Relaxed surfaces of Sr3Ir2O9 (R-3c)

Miller indices refer to the conventional cell with roughly a = 9.8 Å, c = 13.7 Å. A slab's termination, or an adsorbate's site, needn't be the most stable one. Unless it was free, the lattice is the bulk crystal's, which may come from another functional.

A (01-12) slab (8 Ir, 36 O and 12 Sr atoms), relaxed in r2SCAN:
56
Lattice="7.1718 0 0 0 9.6579 0 0 0 25.9488" pbc="T T F"
O 4.632 5.957 6.5
O 0.979 8.532 6.566
O 5.731 3.285 7.194
O 2.183 1.618 7.396
Sr 2.215 6.495 7.553
Sr 5.698 8.069 7.553
Ir 1.566 0.018 7.843
Ir 5.195 4.869 7.875
O 3.336 8.845 7.903
O 6.919 5.621 8.091
O 3.278 4.23 8.243
O 6.813 0.716 8.265
Sr 4.273 1.655 9.069
O 0.802 8.197 9.09
Sr 0.662 3.209 9.152
O 4.425 6.353 9.159
O 1.785 0.715 9.766
O 5.329 3.997 9.757
O 1.903 5.756 10.034
O 5.442 8.845 10.013
Ir 7.094 0.018 10.149
Ir 3.514 4.834 10.154
O 2.872 3.189 10.73
O 6.559 1.656 10.836
Sr 2.995 8.093 10.795
Sr 6.559 6.456 10.866
O 3.92 0.783 11.74
O 0.308 4.15 11.695
O 0.563 8.879 11.711
O 4.176 5.513 11.754
Sr 5.095 3.207 12.584
O 5.095 8.007 12.615
Sr 1.487 1.569 12.656
O 1.612 6.474 12.72
Ir 0.97 4.829 13.295
Ir 4.56 9.645 13.302
O 6.212 0.818 13.438
O 2.58 3.907 13.415
O 6.326 5.665 13.692
O 2.697 8.948 13.685
O 0.059 3.31 14.29
Sr 3.821 6.454 14.299
O 3.68 1.466 14.36
Sr 0.209 8.007 14.381
O 1.206 5.433 15.207
O 4.841 8.947 15.186
O 4.735 4.043 15.358
O 1.146 0.82 15.547
Ir 6.46 4.794 15.574
Ir 2.915 9.646 15.608
Sr 5.956 1.594 15.897
Sr 2.267 3.168 15.897
O 2.299 8.045 16.056
O 5.923 6.378 16.255
O 3.502 1.132 16.885
O 7.022 3.707 16.95

A (01-12) slab with H added as an adsorbate (1 H, 8 Ir, 36 O and 12 Sr atoms, net moment 1 μB), relaxed in r2SCAN with the first 16 atoms held:
57
Lattice="7.1718 0 0 0 9.6579 0 0 0 25.9488" pbc="T T F"
O 4.632 5.957 6.5
O 0.979 8.532 6.566
O 5.731 3.285 7.194
O 2.183 1.618 7.396
Sr 2.215 6.495 7.553
Sr 5.698 8.069 7.553
Ir 1.566 0.018 7.843
Ir 5.195 4.869 7.875
O 3.336 8.845 7.903
O 6.919 5.621 8.091
O 3.278 4.23 8.243
O 6.813 0.716 8.265
Sr 4.273 1.655 9.069
O 0.802 8.197 9.09
Sr 0.662 3.209 9.152
O 4.425 6.353 9.159
O 1.791 0.714 9.767
O 5.326 3.993 9.765
O 1.896 5.763 10.045
O 5.444 8.85 10.013
Ir 7.099 0.017 10.147
Ir 3.508 4.842 10.155
O 2.864 3.196 10.74
O 6.573 1.664 10.829
Sr 3.002 8.1 10.811
Sr 6.578 6.466 10.898
O 3.942 0.82 11.73
O 0.284 4.137 11.743
O 0.568 8.88 11.706
O 4.175 5.516 11.753
Sr 5.136 3.164 12.451
Sr 1.526 1.607 12.632
O 5.081 8.022 12.606
O 1.582 6.471 12.782
Ir 4.572 0.014 13.299
O 6.239 0.815 13.43
Ir 0.903 4.82 13.362
O 2.566 3.938 13.505
O 6.272 5.654 13.75
O 2.7 9.009 13.66
Sr 3.785 6.451 14.28
O 3.726 1.513 14.377
O 7.121 3.334 14.361
Sr 0.185 8.02 14.386
O 4.829 8.955 15.174
O 1.165 5.421 15.272
O 1.125 0.792 15.546
Ir 2.912 9.646 15.591
Ir 6.477 4.881 15.71
Sr 5.95 1.577 15.909
Sr 2.144 3.12 15.931
O 2.295 8.034 16.015
O 4.497 4.263 16.062
O 5.932 6.511 16.225
O 3.482 1.103 16.893
O 6.988 3.643 16.984
H 4.438 4.568 16.978

A (01-12) slab with H added as an adsorbate (1 H, 8 Ir, 36 O and 12 Sr atoms, net moment 1 μB), relaxed in r2SCAN with the first 16 atoms held:
57
Lattice="7.1718 0 0 0 9.6579 0 0 0 25.9488" pbc="T T F"
O 4.632 5.957 6.5
O 0.979 8.532 6.566
O 5.731 3.285 7.194
O 2.183 1.618 7.396
Sr 2.215 6.495 7.553
Sr 5.698 8.069 7.553
Ir 1.566 0.018 7.843
Ir 5.195 4.869 7.875
O 3.336 8.845 7.903
O 6.919 5.621 8.091
O 3.278 4.23 8.243
O 6.813 0.716 8.265
Sr 4.273 1.655 9.069
O 0.802 8.197 9.09
Sr 0.662 3.209 9.152
O 4.425 6.353 9.159
O 1.786 0.715 9.766
O 5.328 4.001 9.756
O 1.896 5.746 10.029
O 5.443 8.845 10.011
Ir 7.095 0.021 10.149
Ir 3.512 4.832 10.154
O 2.864 3.189 10.729
O 6.558 1.66 10.829
Sr 6.568 6.448 10.85
Sr 2.997 8.093 10.798
O 3.919 0.78 11.738
O 0.259 4.153 11.742
O 0.567 8.89 11.714
O 4.171 5.518 11.756
Sr 1.49 1.585 12.644
Sr 5.085 3.22 12.618
O 5.11 8.011 12.608
O 1.593 6.473 12.682
Ir 0.966 4.85 13.328
Ir 4.569 9.642 13.297
O 6.216 0.838 13.427
O 2.56 3.898 13.396
O 6.3 5.712 13.74
O 2.711 8.935 13.682
Sr 3.806 6.424 14.303
Sr 0.244 8.063 14.35
O 3.689 1.468 14.352
O 0.05 3.347 14.372
O 1.294 5.474 15.203
O 4.861 8.949 15.184
O 4.722 4.049 15.434
O 1.162 0.825 15.514
Ir 6.493 4.882 15.554
Ir 2.928 9.653 15.603
Sr 5.949 1.634 15.872
Sr 2.357 3.197 15.869
O 2.318 8.058 16.075
O 6.072 6.394 16.419
O 3.504 1.134 16.894
O 7.04 3.653 17.117
H 6.726 4.045 17.937

A (01-12) slab with H added as an adsorbate (1 H, 8 Ir, 36 O and 12 Sr atoms, net moment 1 μB), relaxed in r2SCAN with the first 16 atoms held:
57
Lattice="7.1718 0 0 0 9.6579 0 0 0 25.9488" pbc="T T F"
O 4.632 5.957 6.5
O 0.979 8.532 6.566
O 5.731 3.285 7.194
O 2.183 1.618 7.396
Sr 2.215 6.495 7.553
Sr 5.698 8.069 7.553
Ir 1.566 0.018 7.843
Ir 5.195 4.869 7.875
O 3.336 8.845 7.903
O 6.919 5.621 8.091
O 3.278 4.23 8.243
O 6.813 0.716 8.265
Sr 4.273 1.655 9.069
O 0.802 8.197 9.09
Sr 0.662 3.209 9.152
O 4.425 6.353 9.159
O 1.784 0.715 9.765
O 5.33 3.997 9.754
O 1.904 5.751 10.036
O 5.439 8.85 10.012
Ir 7.094 0.019 10.149
Ir 3.516 4.832 10.155
O 2.878 3.186 10.728
O 6.55 1.654 10.836
Sr 2.996 8.1 10.795
Sr 6.561 6.458 10.868
O 0.291 4.147 11.7
O 0.563 8.88 11.712
O 3.88 0.77 11.78
O 4.183 5.503 11.759
Sr 5.079 3.178 12.572
O 5.092 8.006 12.6
Sr 1.472 1.549 12.689
O 1.613 6.459 12.698
Ir 0.969 4.826 13.292
Ir 4.561 9.626 13.328
O 6.202 0.821 13.426
O 2.575 3.891 13.408
O 6.341 5.689 13.714
O 2.688 8.85 13.718
O 0.047 3.32 14.296
Sr 3.843 6.431 14.272
O 3.729 1.481 14.431
Sr 0.242 8 14.403
O 1.24 5.441 15.2
O 4.864 8.933 15.19
O 1.178 0.852 15.446
O 4.751 4.084 15.391
Ir 6.488 4.81 15.592
Ir 2.92 9.619 15.551
Sr 5.981 1.612 15.866
Sr 2.304 3.169 15.883
O 5.996 6.4 16.292
O 2.36 8.102 16.33
O 7.054 3.708 16.956
O 3.502 1.191 17.114
H 3.27 0.787 17.955

A (01-12) slab with H added as an adsorbate (1 H, 8 Ir, 36 O and 12 Sr atoms, net moment 1 μB), relaxed in r2SCAN with the first 16 atoms held:
57
Lattice="7.1718 0 0 0 9.6579 0 0 0 25.9488" pbc="T T F"
O 4.632 5.957 6.5
O 0.979 8.532 6.566
O 5.731 3.285 7.194
O 2.183 1.618 7.396
Sr 2.215 6.495 7.553
Sr 5.698 8.069 7.553
Ir 1.566 0.018 7.843
Ir 5.195 4.869 7.875
O 3.336 8.845 7.903
O 6.919 5.621 8.091
O 3.278 4.23 8.243
O 6.813 0.716 8.265
Sr 4.273 1.655 9.069
O 0.802 8.197 9.09
Sr 0.662 3.209 9.152
O 4.425 6.353 9.159
O 1.788 0.715 9.761
O 5.327 3.991 9.75
O 1.907 5.75 10.045
O 5.443 8.85 10.017
Ir 7.098 0.022 10.151
Ir 3.517 4.829 10.153
O 2.878 3.183 10.731
O 6.553 1.658 10.84
Sr 3 8.12 10.772
Sr 6.566 6.476 10.89
O 0.261 4.163 11.719
O 0.576 8.89 11.709
O 3.88 0.744 11.788
O 4.192 5.484 11.762
Sr 5.079 3.135 12.549
O 5.067 7.984 12.615
Sr 1.468 1.532 12.733
O 1.585 6.466 12.718
Ir 0.931 4.835 13.317
Ir 4.556 9.607 13.346
O 6.206 0.788 13.433
O 2.543 3.905 13.429
O 6.314 5.706 13.755
O 2.704 8.867 13.808
Sr 3.822 6.379 14.151
O 7.167 3.339 14.309
O 3.752 1.51 14.381
Sr 0.245 7.986 14.533
O 1.213 5.448 15.231
O 4.828 8.946 15.232
O 1.156 0.881 15.413
O 4.711 4.111 15.442
Ir 2.939 0.116 15.616
Ir 6.454 4.819 15.626
Sr 5.96 1.616 15.892
Sr 2.285 3.199 15.91
O 5.989 6.403 16.353
O 2.008 8.227 16.444
O 3.502 1.143 17.015
O 7.038 3.706 16.974
H 2.583 7.719 17.023

A (01-12) slab (8 Ir, 36 O and 12 Sr atoms, net moment 2 μB), relaxed in r2SCAN with the first 16 atoms held:
56
Lattice="7.1718 0 0 0 9.6579 0 0 0 25.9488" pbc="T T F"
O 4.632 5.957 6.5
O 0.979 8.532 6.566
O 5.731 3.285 7.194
O 2.183 1.618 7.396
Sr 2.215 6.495 7.553
Sr 5.698 8.069 7.553
Ir 1.566 0.018 7.843
Ir 5.195 4.869 7.875
O 3.336 8.845 7.903
O 6.919 5.621 8.091
O 3.278 4.23 8.243
O 6.813 0.716 8.265
Sr 4.273 1.655 9.069
O 0.802 8.197 9.09
Sr 0.662 3.209 9.152
O 4.425 6.353 9.159
O 1.785 0.716 9.766
O 5.329 4 9.758
O 1.9 5.753 10.032
O 5.445 8.84 10.015
Ir 7.095 0.018 10.149
Ir 3.513 4.836 10.154
O 2.871 3.191 10.734
O 6.56 1.658 10.835
Sr 2.99 8.089 10.813
Sr 6.555 6.457 10.862
O 3.93 0.783 11.718
O 0.303 4.145 11.699
O 0.565 8.885 11.712
O 4.172 5.522 11.753
Sr 1.497 1.584 12.64
Sr 5.083 3.215 12.587
O 5.113 8.015 12.63
O 1.607 6.472 12.698
Ir 4.563 0.004 13.287
Ir 0.967 4.835 13.292
O 6.223 0.821 13.443
O 2.577 3.917 13.418
O 6.328 5.68 13.694
O 2.713 8.911 13.67
O 3.733 1.53 14.336
O 0.049 3.33 14.303
Sr 3.818 6.5 14.327
Sr 0.25 7.999 14.356
O 1.222 5.46 15.199
O 4.785 8.989 15.183
O 1.199 0.866 15.386
O 4.74 4.083 15.398
Ir 2.902 0.049 15.577
Ir 6.475 4.824 15.581
Sr 5.902 1.646 15.882
Sr 2.311 3.214 15.9
O 5.955 6.423 16.243
O 2.293 8.12 16.198
O 7.045 3.73 16.949
O 3.49 1.103 16.966

A (01-12) slab with H2O added as an adsorbate (2 H, 8 Ir, 37 O and 12 Sr atoms), relaxed in r2SCAN with the first 16 atoms held:
59
Lattice="7.1718 0 0 0 9.6579 0 0 0 25.9488" pbc="T T F"
O 4.632 5.957 6.5
O 0.979 8.532 6.566
O 5.731 3.285 7.194
O 2.183 1.618 7.396
Sr 2.215 6.495 7.553
Sr 5.698 8.069 7.553
Ir 1.566 0.018 7.843
Ir 5.195 4.869 7.875
O 3.336 8.845 7.903
O 6.919 5.621 8.091
O 3.278 4.23 8.243
O 6.813 0.716 8.265
Sr 4.273 1.655 9.069
O 0.802 8.197 9.09
Sr 0.662 3.209 9.152
O 4.425 6.353 9.159
O 1.78 0.718 9.763
O 5.336 4.004 9.759
O 1.898 5.741 10.021
O 5.443 8.833 10.024
Ir 7.092 0.022 10.152
Ir 3.515 4.834 10.152
O 2.899 3.184 10.743
O 6.53 1.652 10.832
Sr 2.99 8.097 10.79
Sr 6.554 6.455 10.866
O 0.352 4.105 11.675
O 4.17 5.539 11.741
O 0.56 8.907 11.724
O 3.873 0.734 11.775
Sr 5.09 3.183 12.581
Sr 1.466 1.554 12.722
O 1.55 6.496 12.657
O 5.113 8 12.679
Ir 0.98 4.834 13.262
O 2.636 4.006 13.436
Ir 4.52 9.628 13.351
O 6.155 0.845 13.461
O 6.287 5.574 13.636
O 2.677 8.881 13.75
Sr 3.792 6.393 14.247
O 0.169 3.29 14.287
O 3.597 1.443 14.372
Sr 0.177 7.97 14.395
O 1.136 5.51 15.157
O 4.809 8.971 15.246
O 4.835 3.837 15.265
Ir 6.468 4.729 15.52
O 1.094 0.766 15.557
Ir 2.864 9.645 15.65
Sr 5.953 1.557 15.928
Sr 2.346 3.291 15.968
O 5.799 6.279 16.214
O 2.246 8.053 16.174
O 3.45 1.146 16.914
O 7.049 3.705 16.934
O 3.288 5.542 16.975
H 2.775 6.367 17.033
H 4.226 5.804 17.079

A (01-12) slab with H2O added as an adsorbate (2 H, 8 Ir, 37 O and 12 Sr atoms), relaxed in r2SCAN with the first 16 atoms held:
59
Lattice="7.1718 0 0 0 9.6579 0 0 0 25.9488" pbc="T T F"
O 4.632 5.957 6.5
O 0.979 8.532 6.566
O 5.731 3.285 7.194
O 2.183 1.618 7.396
Sr 2.215 6.495 7.553
Sr 5.698 8.069 7.553
Ir 1.566 0.018 7.843
Ir 5.195 4.869 7.875
O 3.336 8.845 7.903
O 6.919 5.621 8.091
O 3.278 4.23 8.243
O 6.813 0.716 8.265
Sr 4.273 1.655 9.069
O 0.802 8.197 9.09
Sr 0.662 3.209 9.152
O 4.425 6.353 9.159
O 1.77 0.724 9.76
O 5.348 4.012 9.758
O 1.896 5.723 10.009
O 5.441 8.818 10.048
Ir 3.523 4.835 10.148
Ir 7.086 0.021 10.159
O 2.946 3.174 10.749
O 6.479 1.636 10.833
Sr 2.995 8.086 10.788
Sr 6.572 6.439 10.862
O 0.398 4.027 11.655
O 4.177 5.578 11.719
O 0.563 8.934 11.741
O 3.757 0.665 11.885
Sr 5.086 3.183 12.571
O 1.508 6.477 12.599
Sr 1.407 1.536 12.774
O 5.127 8.032 12.799
Ir 1.011 4.801 13.227
O 2.699 4.044 13.434
O 6.024 0.931 13.521
Ir 4.444 9.622 13.475
O 6.281 5.452 13.586
O 2.673 8.749 13.965
Sr 3.845 6.344 14.244
O 0.266 3.25 14.302
O 3.418 1.406 14.472
Sr 0.142 7.87 14.498
O 1.133 5.522 15.091
O 4.894 3.74 15.293
O 4.725 9.005 15.365
O 0.935 0.481 15.517
Ir 6.518 4.675 15.502
Ir 2.745 9.635 15.767
Sr 5.953 1.534 15.985
Sr 2.477 3.569 16.044
O 5.894 6.26 16.139
O 1.949 8.064 16.493
O 3.221 5.864 16.641
H 2.537 7.198 16.616
O 7.122 3.686 16.932
O 3.382 1.043 17.03
H 4.069 6.007 17.079

A (01-12) slab with H2O added as an adsorbate (2 H, 8 Ir, 37 O and 12 Sr atoms, net moment 2 μB), relaxed in r2SCAN with the first 16 atoms held:
59
Lattice="7.1718 0 0 0 9.6579 0 0 0 25.9488" pbc="T T F"
O 4.632 5.957 6.5
O 0.979 8.532 6.566
O 5.731 3.285 7.194
O 2.183 1.618 7.396
Sr 2.215 6.495 7.553
Sr 5.698 8.069 7.553
Ir 1.566 0.018 7.843
Ir 5.195 4.869 7.875
O 3.336 8.845 7.903
O 6.919 5.621 8.091
O 3.278 4.23 8.243
O 6.813 0.716 8.265
Sr 4.273 1.655 9.069
O 0.802 8.197 9.09
Sr 0.662 3.209 9.152
O 4.425 6.353 9.159
O 1.794 0.708 9.77
O 5.324 3.996 9.754
O 1.9 5.758 10.048
O 5.439 8.857 10.001
Ir 7.097 0.016 10.149
Ir 3.51 4.831 10.158
O 2.846 3.193 10.731
Sr 2.989 8.102 10.797
O 6.591 1.659 10.852
Sr 6.552 6.457 10.861
O 3.988 0.833 11.72
O 0.252 4.177 11.745
O 0.558 8.85 11.696
O 4.17 5.488 11.77
Sr 1.502 1.594 12.638
Sr 5.066 3.202 12.625
O 5.05 7.994 12.564
O 1.611 6.46 12.765
Ir 4.59 9.649 13.268
Ir 0.917 4.838 13.352
O 6.294 0.703 13.472
O 2.512 3.878 13.455
O 2.692 9 13.63
O 6.307 5.74 13.781
O 7.106 3.362 14.335
Sr 3.795 6.497 14.287
O 3.871 1.537 14.356
Sr 0.234 8.027 14.357
O 4.736 8.903 15.139
O 1.31 1.045 15.323
O 1.193 5.427 15.263
Ir 2.933 0.107 15.539
O 4.664 4.2 15.462
Ir 6.429 4.831 15.652
Sr 6.01 1.506 15.972
Sr 2.351 3.265 15.955
O 2.211 8.218 16.192
O 5.982 6.423 16.398
O 3.533 1.097 16.967
O 6.994 3.7 16.99
O 6.899 8.948 17.017
H 6.406 8.113 17.128
H 0.669 8.707 17.125

A (01-12) slab with H2O added as an adsorbate (2 H, 8 Ir, 37 O and 12 Sr atoms, net moment 2 μB), relaxed in r2SCAN with the first 16 atoms held:
59
Lattice="7.1718 0 0 0 9.6579 0 0 0 25.9488" pbc="T T F"
O 4.632 5.957 6.5
O 0.979 8.532 6.566
O 5.731 3.285 7.194
O 2.183 1.618 7.396
Sr 2.215 6.495 7.553
Sr 5.698 8.069 7.553
Ir 1.566 0.018 7.843
Ir 5.195 4.869 7.875
O 3.336 8.845 7.903
O 6.919 5.621 8.091
O 3.278 4.23 8.243
O 6.813 0.716 8.265
Sr 4.273 1.655 9.069
O 0.802 8.197 9.09
Sr 0.662 3.209 9.152
O 4.425 6.353 9.159
O 1.795 0.709 9.769
O 5.325 3.996 9.755
O 1.902 5.761 10.044
O 5.442 8.857 10
Ir 7.098 0.018 10.147
Ir 3.511 4.833 10.157
O 2.843 3.196 10.73
O 6.595 1.662 10.846
Sr 2.988 8.099 10.801
Sr 6.553 6.453 10.85
O 3.994 0.839 11.704
O 0.261 4.185 11.741
O 0.56 8.851 11.694
O 4.171 5.494 11.766
Sr 1.514 1.618 12.623
Sr 5.073 3.219 12.635
O 5.061 8.002 12.557
O 1.626 6.468 12.758
Ir 4.596 0.002 13.253
Ir 0.926 4.85 13.348
O 6.298 0.72 13.455
O 2.519 3.888 13.451
O 2.698 9.011 13.612
O 6.317 5.752 13.773
O 3.875 1.546 14.34
O 7.116 3.372 14.325
Sr 3.807 6.511 14.3
Sr 0.258 8.063 14.286
O 4.737 8.913 15.124
O 1.319 1.056 15.306
O 1.195 5.435 15.259
O 4.671 4.194 15.436
Ir 2.939 0.117 15.525
Ir 6.433 4.833 15.643
Sr 6.021 1.507 15.961
Sr 2.358 3.275 15.95
O 2.227 8.222 16.173
O 5.958 6.409 16.402
O 6.916 8.93 16.95
O 3.538 1.106 16.952
O 6.995 3.701 16.98
H 6.429 8.088 17.044
H 0.688 8.692 17.061

A (01-12) slab with NH3 added as an adsorbate (3 H, 8 Ir, 1 N, 36 O and 12 Sr atoms), relaxed in r2SCAN with the first 16 atoms held:
60
Lattice="7.1718 0 0 0 9.6579 0 0 0 25.9488" pbc="T T F"
O 4.632 5.957 6.5
O 0.979 8.532 6.566
O 5.731 3.285 7.194
O 2.183 1.618 7.396
Sr 2.215 6.495 7.553
Sr 5.698 8.069 7.553
Ir 1.566 0.018 7.843
Ir 5.195 4.869 7.875
O 3.336 8.845 7.903
O 6.919 5.621 8.091
O 3.278 4.23 8.243
O 6.813 0.716 8.265
Sr 4.273 1.655 9.069
O 0.802 8.197 9.09
Sr 0.662 3.209 9.152
O 4.425 6.353 9.159
O 1.782 0.715 9.765
O 5.332 4 9.757
O 1.901 5.75 10.028
O 5.441 8.842 10.015
Ir 7.092 0.02 10.15
Ir 3.514 4.833 10.153
O 2.881 3.187 10.736
O 6.545 1.655 10.834
Sr 2.991 8.098 10.783
Sr 6.56 6.45 10.864
O 0.33 4.127 11.688
O 0.559 8.893 11.718
O 3.89 0.764 11.756
O 4.17 5.521 11.75
Sr 5.092 3.191 12.586
O 5.101 8.001 12.627
Sr 1.476 1.565 12.691
O 1.575 6.479 12.693
Ir 0.972 4.825 13.286
Ir 4.534 9.628 13.319
O 6.178 0.826 13.444
O 2.602 3.948 13.427
O 6.305 5.619 13.667
O 2.685 8.898 13.703
O 0.109 3.286 14.286
Sr 3.812 6.415 14.251
O 3.624 1.43 14.377
Sr 0.198 7.994 14.363
O 1.154 5.462 15.198
O 4.83 8.937 15.2
O 4.772 3.913 15.255
Ir 6.443 4.74 15.539
O 1.108 0.732 15.568
Ir 2.89 9.604 15.625
Sr 5.942 1.562 15.893
Sr 2.303 3.207 15.969
O 2.309 7.988 16.093
O 5.781 6.274 16.247
O 3.468 1.091 16.905
O 6.984 3.682 16.947
H 2.552 6.002 17.428
H 4.073 5.455 17.584
N 3.095 5.181 17.688
H 2.942 5.055 18.683

A (01-12) slab with NH3 added as an adsorbate (3 H, 8 Ir, 1 N, 36 O and 12 Sr atoms), relaxed in r2SCAN with the first 16 atoms held:
60
Lattice="7.1718 0 0 0 9.6579 0 0 0 25.9488" pbc="T T F"
O 4.632 5.957 6.5
O 0.979 8.532 6.566
O 5.731 3.285 7.194
O 2.183 1.618 7.396
Sr 2.215 6.495 7.553
Sr 5.698 8.069 7.553
Ir 1.566 0.018 7.843
Ir 5.195 4.869 7.875
O 3.336 8.845 7.903
O 6.919 5.621 8.091
O 3.278 4.23 8.243
O 6.813 0.716 8.265
Sr 4.273 1.655 9.069
O 0.802 8.197 9.09
Sr 0.662 3.209 9.152
O 4.425 6.353 9.159
O 1.782 0.717 9.765
O 5.333 4.002 9.758
O 1.9 5.749 10.031
O 5.442 8.841 10.014
Ir 7.092 0.02 10.15
Ir 3.514 4.834 10.154
O 2.883 3.187 10.737
O 6.545 1.654 10.833
Sr 2.993 8.097 10.785
Sr 6.564 6.447 10.861
O 0.33 4.122 11.696
O 4.171 5.523 11.75
O 0.562 8.893 11.717
O 3.893 0.761 11.751
Sr 5.096 3.196 12.589
O 5.114 8.002 12.624
Sr 1.478 1.568 12.682
O 1.569 6.477 12.7
Ir 0.971 4.822 13.295
Ir 4.539 9.628 13.313
O 6.178 0.833 13.439
O 2.606 3.953 13.43
O 6.297 5.606 13.678
O 2.696 8.886 13.697
O 0.119 3.279 14.294
Sr 3.819 6.426 14.251
O 3.621 1.422 14.369
Sr 0.206 7.993 14.36
O 1.15 5.453 15.206
O 4.837 8.93 15.194
O 4.778 3.885 15.267
O 1.106 0.706 15.562
Ir 6.441 4.726 15.551
Ir 2.897 9.596 15.621
Sr 5.951 1.548 15.895
Sr 2.306 3.198 15.96
O 2.311 7.975 16.073
O 5.765 6.252 16.263
O 3.475 1.074 16.905
O 6.99 3.665 16.954
H 4.037 5.472 17.526
H 2.485 5.95 17.453
N 3.08 5.157 17.683
H 2.986 5.016 18.683
